Relaxed structures: amorphous Ge15As13Te72

A learned potential made each cell by melting and quenching, and DFT then relaxed it at 0 K.

A cell of the glass, with its volume free (As12Ge15Te70), relaxed in r2SCAN+rVV10:
97
Lattice="14.9374 0 0 0 14.9374 0 0 0 14.9374" pbc="T T T"
Te 14.263 8.786 0.099
As 2.654 14.126 0.063
Te 8.768 14.538 0.101
Te 3.754 10.255 0.261
Te 13.612 14.013 0.265
Te 7.106 8.15 0.361
Te 11.721 11.971 0.523
As 1.645 11.889 0.603
Te 0.083 2.155 0.811
Te 1.864 4.295 0.753
Ge 2.323 7.86 0.753
Te 5.107 13.566 0.761
Te 5.516 2.677 0.89
Te 11.112 5.992 1.027
Te 4.707 6.568 1.569
Te 9.87 2.067 1.966
Te 13.71 6.767 1.956
Te 1.689 0.402 2.205
Te 10.335 8.581 2.64
Te 7.284 11.108 2.576
Ge 4.718 10.507 2.745
As 7.704 8.479 2.957
Te 10.515 12.626 2.999
Ge 10.364 4.384 3.111
Te 0.998 9.339 3.458
As 12.196 14.439 3.772
Te 4.47 8.177 3.926
Te 3.516 12.502 3.96
Te 8.132 5.287 4.059
Te 13.444 10.446 4.12
Te 5.417 1.134 4.196
As 7.267 14.177 4.479
Te 4.308 4.552 4.557
Te 12.417 4.55 4.697
Te 14.167 13.002 4.85
Te 8.893 1.127 5.325
Te 2.073 6.137 5.355
Te 10.709 8.414 5.372
Te 2.149 10.736 5.639
Te 1.954 0.381 5.742
As 11.109 14.754 6.015
Ge 9.298 6.276 6.214
As 5.927 13.095 6.331
Te 7.073 10.733 6.511
Te 10.115 12.352 6.532
As 4.369 0.994 6.604
Te 0.723 4.106 6.707
Ge 4.508 3.461 6.899
Te 14.329 7.227 7.027
Te 11.065 4.359 7.099
Te 7.186 7.387 7.41
Te 13.53 9.926 7.405
Te 13.411 1.997 7.614
Te 6.979 3.394 7.842
Te 0.807 14.695 8.227
Te 5.039 10.151 8.317
Te 2.827 12.56 8.286
Ge 2.67 3.995 8.494
Te 6.733 13.993 8.68
Ge 9.269 13.152 8.929
As 10.429 8.574 9.06
Te 9.864 0.765 9.255
Te 2.947 6.428 9.38
As 0.417 7.145 9.51
Te 13.416 13.151 9.464
Ge 12.443 0.639 9.554
Te 1.559 10.505 9.592
Ge 7.638 6.617 9.877
Te 3.528 2.03 10.028
Te 10.186 6.169 10.103
Te 12.715 9.356 10.067
Te 14.084 4.916 10.175
Ge 6.398 11.599 10.189
Te 6.513 4.309 10.391
Ge 9.334 9.648 11.039
Ge 8.975 12.156 11.261
Te 6.952 8.549 11.518
Te 4.499 12.664 11.742
Te 13.211 1.625 11.83
Te 11.835 12.54 11.785
As 2.994 10.531 11.912
Te 6.452 0.788 12.004
Te 2.296 1.315 12.374
Ge 9.159 0.571 12.472
Ge 0.043 7.898 12.577
Te 9.658 3.388 12.663
Te 13.676 5.59 12.87
Te 2.529 4.196 13
Te 0.838 11.568 13.049
Te 2.721 7.26 13.107
Te 10.787 8.786 13.063
As 11.845 14.814 13.239
Te 5.607 4.556 13.847
Te 8.346 5.592 14.119
Ge 6.42 0.577 14.564
Te 9.046 10.303 14.593
Te 11.461 3.019 14.769

A cell of the glass, with its volume free (As14Ge15Te74), relaxed in r2SCAN+rVV10:
103
Lattice="15.2573 0 0 0 15.2573 0 0 0 15.2573" pbc="T T T"
Te 7.402 8.846 0.038
Te 14.324 4.868 0.118
As 2.14 13.193 0.175
Te 11.049 3.273 0.272
As 1.41 6.096 0.343
Ge 8.977 6.751 0.326
Te 11.48 7.569 0.284
Te 0.315 8.555 0.551
Te 14.935 12.147 0.594
Te 5.437 4.68 0.682
Te 11.508 13.277 0.904
Te 7.074 12.232 1.211
Te 2.799 1.174 1.321
Te 14.17 0.637 1.818
Te 10.573 9.61 1.853
As 8.795 0.316 2.227
Ge 9.265 13.146 2.275
Ge 12.378 2.495 2.42
Ge 4.13 3.199 2.418
Te 3.028 10.581 2.456
Te 3.003 13.513 2.666
Te 9.011 5.788 2.812
Te 6.314 15.118 2.945
Te 3.329 6.993 3.146
As 14.637 8.136 3.059
As 15.083 12.205 3.217
Te 13.328 4.734 3.394
Te 6.398 6.401 3.512
Te 2.221 4.45 3.678
As 13.557 10.259 3.775
Te 13.17 14.01 3.773
Te 5.946 9.958 3.859
Te 5.869 2.334 4.196
Te 10.613 2.093 4.357
Ge 1.399 8.112 4.503
Te 10.454 8.108 4.471
Te 9.672 12.317 4.697
Ge 8.392 9.979 5.047
Te 5.54 12.239 5.431
Ge 12.023 3.986 5.537
Te 2.138 10.402 5.481
Te 3.732 0.447 5.627
Te 15.198 1.504 6.343
Te 0.505 6.409 6.262
Te 14.527 10.107 6.256
Ge 2.414 2.626 6.53
Te 10.28 5.673 6.47
Te 1.825 13.724 6.483
As 4.474 4.988 6.675
Te 6.354 6.806 7.002
Te 11.452 15.24 7.009
Te 11.709 9.207 7.112
As 5.431 10.399 7.283
Te 13.33 13.138 7.393
Te 7.244 2.422 7.509
Te 13.663 3.535 7.562
As 11.077 11.768 7.554
Te 8.086 9.994 7.72
Ge 2.545 6.031 7.873
Ge 5.188 3.597 8.601
Te 8.021 13.738 8.608
As 5.459 14.239 8.924
Te 10.955 1.6 9.176
Te 3.109 2.129 9.194
Te 11.747 5.81 9.208
Te 1.73 13.932 9.227
Ge 8.421 0.944 9.333
Te 14.811 0.451 9.389
Te 3.113 8.079 9.403
Te 4.658 11.768 9.408
Ge 5.563 7.132 9.489
Te 1.303 4.509 9.65
Te 15.188 11.152 9.7
Te 9.088 4.952 9.817
Te 14.918 7.08 9.76
As 12.878 9.795 10.046
Te 11.121 11.754 10.163
Te 5.74 4.892 10.797
Te 6.818 8.766 11.14
Ge 5.666 14.654 11.383
Te 7.282 1.444 11.627
Te 9.847 8.699 11.823
Te 12.337 5.317 12.021
Ge 9.843 6.052 12.043
Te 14.344 14.902 12.096
As 15.042 7.347 12.371
Te 0.451 11.611 12.38
Te 6.605 12.419 12.363
As 13.586 2.162 12.454
Te 12.543 9.3 12.622
Te 3.392 15.182 12.609
Te 1.726 9.143 12.804
Te 2.031 5.95 13.039
Te 5.56 7.842 13.537
Te 11.402 1.291 13.682
Te 4.502 3.127 13.791
Te 8.348 4.921 13.842
Te 10.322 12.324 13.803
Ge 8.026 13.376 14.301
Te 0.013 2.423 14.476
As 4.756 0.723 14.785
Te 8.344 0.664 14.904
Te 3.795 11.198 15

A cell of the glass, with its volume free (As12Ge15Te70), relaxed in r2SCAN+rVV10:
97
Lattice="14.9316 0 0 0 14.9316 0 0 0 14.9316" pbc="T T T"
Te 13.254 11.216 0.142
Ge 4.373 11.29 0.324
Te 6.981 1.876 0.44
Te 12.204 8.339 0.383
Te 13.675 4.111 0.574
Ge 1.764 14.002 0.903
Te 9.757 13.291 1.034
Te 2.24 1.635 1.124
Te 2.147 10.19 1.146
Te 9.305 5.501 1.276
Te 4.846 4.869 1.433
Te 6.016 8.263 1.949
Te 6.436 10.988 1.945
Te 13.005 14.774 2.072
Ge 0.276 2.903 2.298
Te 10.482 9.752 2.445
Te 2.683 6.364 2.574
Te 1.505 12.454 3.002
Ge 10.385 7.2 3.169
Te 11.676 3.276 3.272
Te 12.946 6.384 3.398
Te 5.561 0.573 3.53
Te 9.809 1.037 3.674
As 13.761 1.63 3.837
Te 1.472 4.424 4.091
Te 0.827 8.49 4.301
Te 12.271 12.94 4.3
Te 7.503 4.415 4.39
Te 5.059 3.129 4.562
Te 7.842 13.194 4.693
Te 8.898 10.577 4.946
Te 1.632 14.757 5.018
As 4.135 13.866 5.054
Te 4.392 9.818 5.184
Te 13.5 9.811 5.471
As 11.457 0.141 5.576
Ge 9.066 2.706 5.64
Ge 12.468 7.393 5.743
Te 9.84 7.138 5.78
Te 6.273 8.018 6.009
Ge 2.488 8.423 6.313
Te 11.358 3.667 6.495
Te 11.038 11.26 6.618
Te 1.705 2.235 6.795
As 9.501 13.998 6.91
Te 3.865 6.15 6.976
Te 7.841 1.206 7.324
Te 13.894 6.03 7.47
Te 4.861 14.561 7.488
As 5.918 11.423 7.934
Te 14.223 13.923 7.925
Te 1.234 9.772 8.13
Te 6.375 4.665 8.34
Te 1.928 4.784 8.601
Te 6.987 9.088 8.616
As 2.878 13.187 8.6
Ge 0.648 1.031 8.884
Te 10.589 3.979 9.185
Te 10.05 6.715 9.203
Te 7.662 12.947 9.196
Te 10.637 0.249 9.311
Te 4.486 3.101 9.437
Ge 12.615 7.214 9.407
Te 12.876 9.791 9.592
As 4.469 11.792 9.921
As 2.811 9.972 10.213
Te 9.408 10.928 10.169
Te 12.773 13.628 10.231
Te 4.247 7.781 10.342
Te 14.162 2.68 10.363
Te 2.478 0.067 10.513
Ge 8.662 1.956 10.686
Te 1.827 6.663 11.133
Te 6.235 0.643 11.196
As 13.463 6.656 11.665
Te 7.474 4.415 11.769
Te 0.765 12.082 12.045
As 5.314 2.949 12.053
As 12.524 8.97 12.115
Te 10.664 11.831 12.464
Te 0.703 2.091 12.674
Te 11.507 5.19 12.676
Te 8.406 8.182 12.892
Te 10.203 1.544 13.03
Ge 14.559 9.988 13.137
Te 5.101 10.095 13.079
Te 7.117 13.058 13.141
Te 0.84 4.613 13.777
Te 4.573 5.959 13.839
Te 1.517 8.29 13.834
Ge 8.652 3.567 14.108
Ge 10.271 6.927 14.227
Te 14.569 13.654 14.181
Ge 6.161 8.005 14.278
As 8.813 11.395 14.39
Ge 8.479 14.926 14.37
Te 4.028 13.763 14.549

A cell of the glass, with its volume free (As14Ge15Te74), relaxed in r2SCAN+rVV10:
103
Lattice="15.3177 0 0 0 15.3177 0 0 0 15.3177" pbc="T T T"
Te 14.428 8.285 0.134
Te 1.933 8.477 0.165
Te 10.392 14.73 0.152
Te 12.586 4.711 0.288
Te 7.972 4.846 0.432
As 10.77 11.053 0.36
Te 4.499 2.287 0.877
Te 8.124 7.715 0.873
Te 12.715 0.142 1.438
Te 8.449 10.865 1.55
Ge 12.716 2.682 1.937
Ge 5.901 4.276 1.886
Te 4.189 6.209 1.932
Ge 13.877 6.37 1.91
Te 4.846 10.357 2.101
Ge 1.415 13.682 2.314
Te 4.05 13.799 2.324
Te 0.002 2.428 2.445
Ge 5.97 8 2.383
Te 1.105 11.089 2.572
Te 13.725 10.845 2.879
Te 7.059 0.892 3.182
As 0.62 5.651 3.161
Te 11.979 7.186 3.546
Te 10.973 3.376 3.763
Te 9.492 14.557 3.864
Te 6.95 3.506 4.209
Te 0.022 14.87 4.207
As 14.748 3.956 4.536
Te 7.341 7.688 4.581
Te 10.006 10.461 4.681
Te 0.697 7.655 4.828
Te 6.622 12.647 4.881
Ge 10.66 1.221 5.168
Te 3.502 9.778 5.263
Ge 13.609 11.628 5.351
Te 3.685 0.377 5.492
Te 3.707 3.279 5.469
Ge 13.543 7.501 5.591
As 4.166 12.282 5.657
Te 11.272 12.867 5.671
Ge 6.449 15.219 5.725
Te 12.763 0.267 6.255
Ge 5.464 8.395 6.277
Te 0.3 12.974 6.261
Te 1.137 3.413 6.486
Te 8.701 1.684 6.879
Te 9.913 7.139 6.964
Te 4.237 6.186 7.056
As 10.362 9.607 7.118
Te 13.281 9.642 7.15
Te 13.17 5.452 7.206
As 6.658 5.14 7.35
Ge 4.784 11.911 8.005
Te 3.233 0.074 8.23
Te 8.531 12.829 8.238
Te 6.305 9.75 8.333
Te 10.062 3.73 8.438
Te 6.06 3.013 8.815
Te 5.987 14.151 8.819
As 10.079 14.867 8.823
Te 15.19 5.851 9.047
Te 2.002 9.227 9.094
Te 12.748 2.031 9.171
Te 2.483 11.965 9.245
Te 7.515 6.69 9.332
Te 15.243 0.732 9.527
Te 11.071 12.52 10.028
Te 13.852 11.839 10.173
As 8.257 3.251 10.314
Te 2.776 4.315 10.398
As 11.7 5.454 10.468
Te 5.061 7.005 10.706
Te 8.74 0.659 10.828
Te 13.65 7.259 10.916
Te 10.019 8.681 11.047
Ge 1.15 2.373 11.134
Ge 12.679 3.398 11.445
Te 6.028 10.597 11.517
Te 0.896 9.08 11.609
Te 2.637 0.293 11.889
Te 5.157 1.433 12.136
Te 6.742 13.191 12.138
As 14.876 13.222 12.185
Te 13.078 15.109 12.258
Ge 4.142 3.791 12.596
Te 10.251 5.793 12.598
As 11.866 9.908 12.613
Te 7.893 9.039 12.829
Te 14.858 3.367 12.939
Te 6.006 5.588 12.916
Te 2.374 7.176 13.079
Te 10.716 3.009 13.167
As 10.2 11.648 13.251
Ge 11.823 13.422 13.732
Te 2.963 11.916 14.286
Te 13.954 12.053 14.442
Te 2.618 3.699 14.757
Te 11.243 8.58 14.83
As 5.178 10.584 14.795
Te 6.794 12.667 14.965
As 3.714 14.308 15.06
Te 1.132 14.906 15.311

A cell of the glass, with its volume free (As12Ge15Te70), relaxed in r2SCAN+rVV10:
97
Lattice="15.0071 0 0 0 15.0071 0 0 0 15.0071" pbc="T T T"
Ge 10.425 10.401 0.148
Te 8.661 8.425 0.414
Te 9.7 0.33 0.485
Te 2.537 2.183 0.51
As 0.547 5.839 0.52
Te 3.152 6.011 0.509
As 6.08 1.271 0.843
Te 7.26 4.98 0.826
Te 6.395 12.581 1.106
Te 1.448 13.371 1.482
Te 12.28 1.069 1.643
Te 13.323 12.709 1.737
Te 0.896 9.278 1.981
As 8.199 1.756 2.113
As 1.07 0.829 2.281
Te 11.885 3.733 2.302
Te 11.5 7.658 2.358
Te 10.651 11.725 2.444
Te 5.438 10.333 2.614
Te 0.857 5.185 3.057
Ge 13.997 10.635 3.275
As 7.886 9.855 3.375
Te 5.306 6.343 3.497
Te 9.528 6 3.592
Ge 2.379 11.8 3.57
Te 4.442 2.799 3.689
Te 7.626 14.872 3.873
Ge 1.322 7.608 3.961
Ge 2.708 0.933 4.14
Ge 11.768 9.675 4.071
Ge 7.505 7.553 4.243
Ge 14.546 14.523 4.277
As 13.178 3.1 4.529
Te 12.006 0.595 4.848
Te 3.953 13.731 4.835
Ge 6.327 1.712 5.233
Te 8.243 3.577 5.257
Te 3.618 7.728 5.255
Te 0.224 11.966 5.271
Te 7.419 11.314 5.554
Te 14.562 8.119 5.8
Te 0.963 1.255 6.115
Te 9.98 12.082 6.197
Te 12.036 4.656 6.257
Te 7.323 7.537 6.84
Te 14.553 5.552 7.128
Ge 7.069 4.948 7.193
Te 10.933 9.67 7.203
Te 2.586 14.04 7.426
Te 4.676 4.061 7.461
Te 12.166 0.455 7.698
Te 5.758 1.343 7.839
Te 9.395 0.868 7.881
Te 4.577 11.891 8.089
Te 6.881 13.555 8.06
Te 13.5 11.002 8.652
Te 2.477 6.251 8.799
Te 1.846 8.989 8.823
Te 8.504 4.345 9.312
Te 14.24 3.507 9.521
Te 12.989 7.754 9.511
As 9.926 10.369 9.605
As 11.413 12.381 9.595
Te 0.593 14.773 9.675
Te 5.884 8.352 9.86
Te 11.937 5.156 10.369
Te 0.529 12.057 10.367
Te 8.983 14.9 10.457
Ge 3.691 9.489 10.601
As 3.896 11.964 10.724
Te 1.282 4.835 10.902
Te 4.947 2.172 11.069
As 11.428 9.119 11.157
Te 6.67 5.162 11.264
Te 9.724 7.15 11.54
Te 6.426 12 11.582
Ge 7.548 9.417 11.652
Te 10.697 1.584 11.818
Ge 12.001 12.506 12.017
Te 1.381 0.565 12.253
As 7.044 2.815 12.528
Te 4.053 14.942 12.48
Te 12.835 14.922 12.556
Te 3.812 5.839 12.823
Te 3.027 8.699 13.02
Te 14.065 11.18 12.965
Te 12.556 4.596 13.054
Te 9.758 12.156 13.342
Te 2.988 11.604 13.81
Te 7.129 14.796 13.934
Te 6.115 8.671 13.973
Ge 5.545 11.295 14.022
Ge 10.748 6.674 14.064
Te 0.312 3.413 14.439
Te 9.62 4.254 14.425
As 5.653 3.361 14.51
Te 12.701 9.275 14.603

A cell of the glass, with its volume free (As14Ge15Te74), relaxed in r2SCAN+rVV10:
103
Lattice="15.3054 0 0 0 15.3054 0 0 0 15.3054" pbc="T T T"
Te 3.283 10.828 0.095
Te 0.936 3.831 0.267
Te 4.432 3.26 0.435
Ge 10.735 7.34 0.37
Te 0.125 7.774 0.384
Ge 2.199 6.123 0.559
Te 1.494 14.625 0.634
Ge 14.226 5.445 0.696
Ge 13.201 12.727 0.713
Te 8.54 9.663 1.087
As 1.157 12.045 1.084
Te 5.928 13.277 1.09
Te 7.202 5.985 1.288
Te 9.409 3.397 1.778
Te 11.417 1.423 2.121
Te 12.207 10.803 2.165
Te 7.235 0.001 2.348
Te 5.567 9.205 2.495
Te 14.323 14.282 2.546
Te 2.693 0.903 2.787
Te 9.964 7.857 2.836
Te 3.301 6.013 2.933
As 13.258 5.527 2.97
Ge 5.263 11.746 3.158
Te 2.853 8.694 3.264
Te 14.693 7.632 3.517
Te 9.842 14.378 3.616
Te 6.224 3.447 3.803
Te 2.793 12.104 4.011
Te 14.52 3.505 4.08
Te 8.859 11.777 4.087
Te 12.407 12.942 4.283
Ge 12.187 2.416 4.459
Ge 2.984 14.575 4.845
Te 10.291 4.169 4.924
Te 14.835 11.086 5.01
Te 3.932 2.663 5.167
Te 6.517 12.478 5.321
Te 7.043 5.32 5.668
As 5.006 0.352 5.962
Te 13.756 7.11 6.165
Te 0.768 14.919 6.196
Te 4.455 6.428 6.349
Te 5.844 8.828 6.339
Te 12.416 0.662 6.429
Te 11.089 10.398 6.484
Te 9.867 7.969 6.668
Ge 13.602 9.615 6.806
Te 8.452 1.58 6.879
Te 2.1 8.57 7.128
As 0.676 12.454 7.091
Te 11.402 4.623 7.452
Te 0.804 5.059 7.55
Te 8.436 14.29 7.83
Ge 10.807 2.116 7.92
Te 4.492 12.221 7.999
Ge 4.233 9.65 8.166
Te 4.426 0.47 8.471
Te 13.821 12.694 8.558
As 0.628 7.272 8.947
Te 7.6 4.171 8.971
Te 7.981 10.59 9
Te 2.91 4.055 9.066
As 14.549 10.175 9.051
As 9.252 8.292 9.257
Te 14.641 1.835 9.655
Te 2.454 12.67 9.822
Te 7.149 6.765 9.904
Te 12.27 9.177 10.039
Te 6.716 14.605 10.024
As 10.523 1.739 10.362
Te 4.762 8.934 10.631
As 9.911 11.458 10.614
Te 11.329 14.572 10.57
Te 11.581 5.161 10.681
Ge 1.263 3.119 10.9
As 2.123 6.834 10.915
Ge 12.663 2.787 11.065
As 7.42 2.682 11.238
Ge 2.873 10.577 11.398
Te 5.12 3.882 11.555
Te 0.234 5.275 11.957
Te 0.967 8.962 12.136
Te 8.666 13.31 12.099
Te 12.507 7.33 12.24
Te 2.052 1.185 12.487
Te 9.494 9.632 12.455
Te 14.971 13.542 12.647
Ge 12.655 14.769 12.894
Te 8.899 3.782 13.111
Te 3.559 12.37 13.142
Te 7.218 11.028 13.241
Te 6.082 0.203 13.288
Ge 4.321 2.116 13.326
Te 12.877 1.991 13.544
Te 3.929 6.929 14.071
As 5.816 5.112 14.48
As 14.831 11.687 14.494
Te 11.959 5.195 14.669
Te 11.18 13.663 14.717
As 8.384 7.528 14.794
Te 8.006 1.78 15.028
Te 12.381 9.227 14.957
